Relaxed structures: P63/mmc MoSe2(0001) on R-3 MgPdF6(0001)

9 cells of MoSe2(0001) on 4 of MgPdF6(0001), with [2-1-10] along [1-210]; the film is strained by −2.1% and −2.1% in the plane and +1.5% along its normal. The learned potential PET-MAD placed the film on the substrate, for up to three pairs of terminations. DFT then relaxed up to 6 Å on each side of the interface, with the rest of the substrate held and the rest of the film rigid, and the same atoms of each slab alone.

The strained slab of P63/mmc MoSe2(0001) alone (36 Mo and 72 Se atoms), relaxed in r2SCAN+rVV10:
108
Lattice="-9.718 0 0 4.859 -8.416 0 0 0 38.4" pbc="T T F"
Se -4.153 -7.775 7.55
Se -0.914 -7.775 7.55
Se 2.325 -7.775 7.55
Se -5.773 -4.969 7.55
Se -2.534 -4.969 7.55
Se 0.706 -4.969 7.55
Se -7.393 -2.164 7.55
Se -4.153 -2.164 7.55
Se -0.914 -2.164 7.55
Mo -2.533 -6.839 9.23
Mo 0.706 -6.839 9.23
Mo 3.945 -6.839 9.23
Mo -4.153 -4.034 9.23
Mo -0.914 -4.034 9.23
Mo 2.325 -4.034 9.23
Mo -5.773 -1.229 9.23
Mo -2.533 -1.229 9.23
Mo 0.706 -1.229 9.23
Se -4.153 -7.774 10.911
Se -0.914 -7.774 10.911
Se 2.326 -7.774 10.911
Se -5.773 -4.969 10.911
Se -2.533 -4.969 10.911
Se 0.706 -4.969 10.911
Se -7.392 -2.164 10.911
Se -4.153 -2.164 10.911
Se -0.914 -2.164 10.911
Se -2.535 -6.839 14.184
Se 0.704 -6.839 14.184
Se 3.944 -6.839 14.184
Se -4.155 -4.034 14.184
Se -0.916 -4.034 14.184
Se 2.324 -4.034 14.184
Se -5.774 -1.228 14.184
Se -2.535 -1.228 14.184
Se 0.704 -1.228 14.184
Mo -4.155 -7.774 15.867
Mo -0.915 -7.774 15.867
Mo 2.324 -7.774 15.867
Mo -5.774 -4.969 15.867
Mo -2.535 -4.969 15.867
Mo 0.704 -4.969 15.867
Mo -7.394 -2.163 15.867
Mo -4.155 -2.163 15.867
Mo -0.915 -2.163 15.867
Se -2.536 -6.838 17.55
Se 0.704 -6.838 17.55
Se 3.943 -6.838 17.55
Se -4.155 -4.033 17.55
Se -0.916 -4.033 17.55
Se 2.323 -4.033 17.55
Se -5.775 -1.228 17.55
Se -2.536 -1.228 17.55
Se 0.704 -1.228 17.55
Se -4.155 -7.776 20.844
Se -0.916 -7.776 20.844
Se 2.324 -7.776 20.844
Se -5.775 -4.971 20.844
Se -2.535 -4.971 20.844
Se 0.704 -4.971 20.844
Se -7.394 -2.165 20.844
Se -4.155 -2.165 20.844
Se -0.916 -2.165 20.844
Mo -2.535 -6.841 22.526
Mo 0.704 -6.841 22.526
Mo 3.943 -6.841 22.526
Mo -4.155 -4.035 22.526
Mo -0.916 -4.035 22.526
Mo 2.324 -4.035 22.526
Mo -5.775 -1.23 22.526
Mo -2.535 -1.23 22.526
Mo 0.704 -1.23 22.526
Se -4.154 -7.776 24.207
Se -0.914 -7.776 24.207
Se 2.325 -7.776 24.207
Se -5.773 -4.971 24.207
Se -2.534 -4.971 24.207
Se 0.705 -4.971 24.207
Se -7.393 -2.165 24.207
Se -4.154 -2.165 24.207
Se -0.914 -2.165 24.207
Se -5.766 -6.834 27.499
Se -2.526 -6.834 27.499
Se 0.713 -6.834 27.499
Se -7.385 -4.029 27.499
Se -4.146 -4.029 27.499
Se -0.907 -4.029 27.499
Se -9.005 -1.224 27.499
Se -5.766 -1.224 27.499
Se -2.526 -1.224 27.499
Mo -4.146 -7.769 29.172
Mo -0.907 -7.769 29.172
Mo 2.333 -7.769 29.172
Mo -5.766 -4.963 29.172
Mo -2.526 -4.963 29.172
Mo 0.713 -4.963 29.172
Mo -7.385 -2.158 29.172
Mo -4.146 -2.158 29.172
Mo -0.907 -2.158 29.172
Se -5.765 -6.833 30.85
Se -2.526 -6.833 30.85
Se 0.714 -6.833 30.85
Se -7.385 -4.028 30.85
Se -4.145 -4.028 30.85
Se -0.906 -4.028 30.85
Se -9.004 -1.222 30.85
Se -5.765 -1.222 30.85
Se -2.526 -1.222 30.85
